Relaxed structures from a DFT study of a Si dangling bond (backed by three Si, a centre of the Pb family) near the interface of Si2N2O on Si(001)

They can include metastable forms and reference structures, such as a clean host or a free molecule. Learned potentials proposed many of the starting structures, and made any amorphous part.

A reaction's end (H8N50O25Si161), relaxed in HSE06:
244
Lattice="11.5491 0 0 0 11.5491 0 -0.0578 0.2343 28.0609" pbc="T T T"
O 7.348 7.49 0.097
N 11.327 0.233 0.165
N 3.507 3.324 0.37
Si 9.505 3.914 0.727
Si 6.546 11.499 0.672
Si 1.379 0.333 0.891
Si 5.101 3.693 0.941
Si 5.888 7.634 0.863
Si 1.363 7.76 0.911
Si 9.704 0.104 0.977
Si 10.476 7.805 1.012
Si 2.082 4.016 1.143
Si 1.89 9.805 2.041
Si 5.818 1.807 2.123
Si 9.622 5.867 2.094
Si 5.961 9.651 2.094
Si 5.584 5.713 2.192
Si 9.53 2.062 2.252
Si 9.755 9.682 2.254
Si 1.673 2.082 2.414
Si 1.921 5.976 2.369
Si 3.894 9.758 3.375
Si 3.806 1.911 3.489
Si 7.64 5.812 3.453
Si 7.63 1.989 3.599
Si 11.473 5.771 3.603
Si 7.782 9.618 3.569
Si 0.089 9.746 3.619
Si 11.36 2.039 3.745
Si 3.824 5.928 3.695
Si 3.823 0.04 4.888
Si 3.83 3.877 4.869
Si 7.668 3.936 4.903
Si 7.676 7.703 4.914
Si 11.526 7.762 4.915
Si 3.86 7.898 4.915
Si 7.695 11.578 4.913
Si 11.508 0.073 5.014
Si 11.473 3.943 5.053
Si 1.92 0.067 6.297
Si 5.752 0.056 6.258
Si 1.925 3.889 6.271
Si 5.737 3.932 6.252
Si 9.538 3.932 6.341
Si 9.598 7.745 6.297
Si 1.916 7.781 6.269
Si 5.762 7.8 6.301
Si 9.574 11.59 6.337
Si 5.753 2.004 7.611
Si 1.93 5.822 7.609
Si 5.726 5.838 7.638
Si 1.915 1.992 7.652
Si 9.574 1.99 7.668
Si 9.579 5.837 7.691
Si 1.886 9.691 7.652
Si 5.753 9.719 7.667
Si 9.569 9.67 7.685
Si 3.838 2.016 8.995
Si 7.649 2 9.015
Si 11.522 1.994 8.997
Si 0.003 5.793 8.982
Si 3.811 5.811 9.012
Si 7.641 5.828 9.028
Si 3.813 9.705 9.015
Si 11.521 9.682 9.02
Si 7.651 9.714 9.056
Si -0.003 7.713 10.321
Si 3.807 7.747 10.33
Si 3.813 0.114 10.359
Si 7.651 0.111 10.408
Si -0.015 3.892 10.399
Si 3.8 3.9 10.416
Si 7.652 3.896 10.413
Si 7.637 7.757 10.361
Si 11.521 11.633 10.361
Si 9.608 7.718 11.638
Si 1.894 0.159 11.728
Si 1.903 7.747 11.701
Si 5.705 7.72 11.699
Si 9.607 11.644 11.728
Si 5.705 0.104 11.755
Si 1.88 3.892 11.821
Si 5.72 3.875 11.784
Si 9.602 3.883 11.764
Si 9.624 9.644 12.95
Si 1.896 9.734 12.954
Si 5.685 9.663 12.988
Si 5.729 5.813 13.105
Si 9.583 5.849 13.062
Si 1.897 5.861 13.127
Si 5.672 1.987 13.222
Si 9.656 1.971 13.178
Si 1.853 1.993 13.27
Si 7.663 9.512 14.198
Si 3.763 9.691 14.339
Si -0.004 9.821 14.286
Si 7.669 5.798 14.449
Si 11.478 5.974 14.427
Si 7.692 1.859 14.461
Si 3.837 5.803 14.506
Si 3.761 1.974 14.702
Si 11.492 2.051 14.728
Si 7.649 11.328 15.591
Si 7.595 3.825 15.741
Si 3.766 7.803 15.724
Si -0.028 7.995 15.676
Si 7.6 7.742 15.752
Si 11.467 4.197 15.923
Si 3.785 11.433 15.909
Si 11.431 11.487 15.948
Si 3.753 4.001 16.07
Si 9.56 8.204 16.929
Si 5.835 10.682 16.897
H 8.623 3.796 17.01
Si 1.847 7.872 17.094
Si 5.645 8.173 17.059
Si 5.803 3.646 17.236
Si 9.361 11.106 17.166
Si 1.777 4.657 17.326
Si 1.823 11.105 17.27
Si 10.049 4.214 17.815
O 9.278 1 17.986
N 1.696 6.314 18.039
N 1.905 9.45 17.991
N 9.102 9.583 18.051
N 6.067 2.188 18.257
O 5.328 7.261 18.424
O 1.535 3.512 18.498
Si 9.816 6.571 18.488
N 1.949 0.662 18.613
N 6.289 4.68 18.595
Si 6.164 0.491 18.725
N 8.293 7.142 19.107
Si 1.74 2.211 19.429
Si 5.505 5.973 19.416
Si 8.863 1.483 19.465
Si 6.636 3.26 19.493
Si 8.316 8.84 19.48
N 4.871 11.212 19.603
Si 3.331 0.346 19.717
Si 1.134 6.577 19.695
N 11.056 7.091 19.655
Si 1.672 9.466 19.698
N 7.508 0.498 19.865
H 7.941 6.668 19.932
O 6.834 9.393 19.929
N 3.38 2.051 19.979
N 8.232 3.026 19.962
N 4.113 5.136 19.998
O 0.104 9.689 20.058
N 2.128 7.923 20.349
O 10.126 1.185 20.432
N 2.549 10.632 20.618
Si 4.121 3.42 20.664
Si 10.868 8.43 20.731
O 5.713 3.13 20.836
N 1.351 5.324 20.788
O 6.271 6.471 20.822
Si 5.532 10.017 20.751
N 0.813 2.501 20.937
N 9.245 8.805 20.943
Si 3.008 5.481 21.245
N 4.746 8.598 21.436
Si 7.506 0.347 21.58
Si 10.846 2.08 21.58
Si 8.431 3.268 21.675
O 10.041 3.502 21.775
Si 1.348 3.91 21.79
Si 3.096 8.142 21.811
N 3.064 3.888 21.88
N 6.038 11.149 21.985
H 7.693 4.439 22.127
Si 5.918 7.45 22.101
O -0.018 8.208 22.2
Si 2.437 10.784 22.292
N 8.717 10.986 22.337
N 8.046 1.775 22.481
N 3.077 6.591 22.514
Si 8.691 9.302 22.479
N 7.179 8.476 22.736
O 3.625 11.73 22.745
O 1.091 11.438 22.842
N 2.603 9.262 22.996
Si 5.148 0.334 23.224
N 10.758 1.429 23.2
Si 9.145 0.725 23.4
N 5.173 2.045 23.392
H 6.046 2.551 23.417
N 0.805 4.269 23.436
N 5.392 6.393 23.468
H 6.793 8.812 23.617
Si 11.098 8.085 23.755
Si 0.815 1.099 23.883
O 7.952 6.059 23.872
N 9.734 9.137 23.917
N 2.197 2.143 23.961
Si 3.784 5.982 23.991
N 10.534 6.51 23.956
Si 3.869 2.614 24.301
N 3.495 4.326 24.444
Si 11.319 5.108 24.426
Si 6.534 5.984 24.621
Si 2.193 9.361 24.649
Si 1.89 3.697 24.678
Si 9.211 5.951 24.835
N 5.424 11.367 24.821
N 0.879 8.219 24.852
H 1.764 10.695 24.944
N 8.534 11.587 24.904
N 9.879 4.366 25.028
H 5.213 10.428 25.13
O 6.552 4.497 25.259
Si 9.209 10.052 25.279
O 0.56 0.722 25.442
N 3.212 6.804 25.404
O 6.441 7.143 25.766
O 3.444 9.311 25.754
N 0.696 5.521 25.865
Si 1.518 6.985 25.872
N 4.126 2.082 25.969
Si 5.425 0.991 26.068
N 6.87 1.97 26.146
O 8.089 9.207 26.113
O 8.911 6.697 26.247
N 9.797 1.752 26.33
N 1.638 3.24 26.342
O 10.413 10.503 26.282
Si 8.263 0.995 26.369
Si 10.977 0.488 26.539
Si 9.767 3.445 26.455
Si 6.884 3.632 26.614
Si 7.702 7.725 26.604
Si 3.545 7.953 26.655
Si 2.944 2.433 27.149
Si 0.806 4.419 27.259
N 8.38 3.89 27.377
N 1.986 7.665 27.395
O 5.454 11.681 27.462
O 5.797 4.222 27.61
N 10.795 3.996 27.702
O 4.706 8.02 27.738
H 10.013 8.172 27.662
O 2.405 1.015 27.794
N 8.144 0.3 28.004
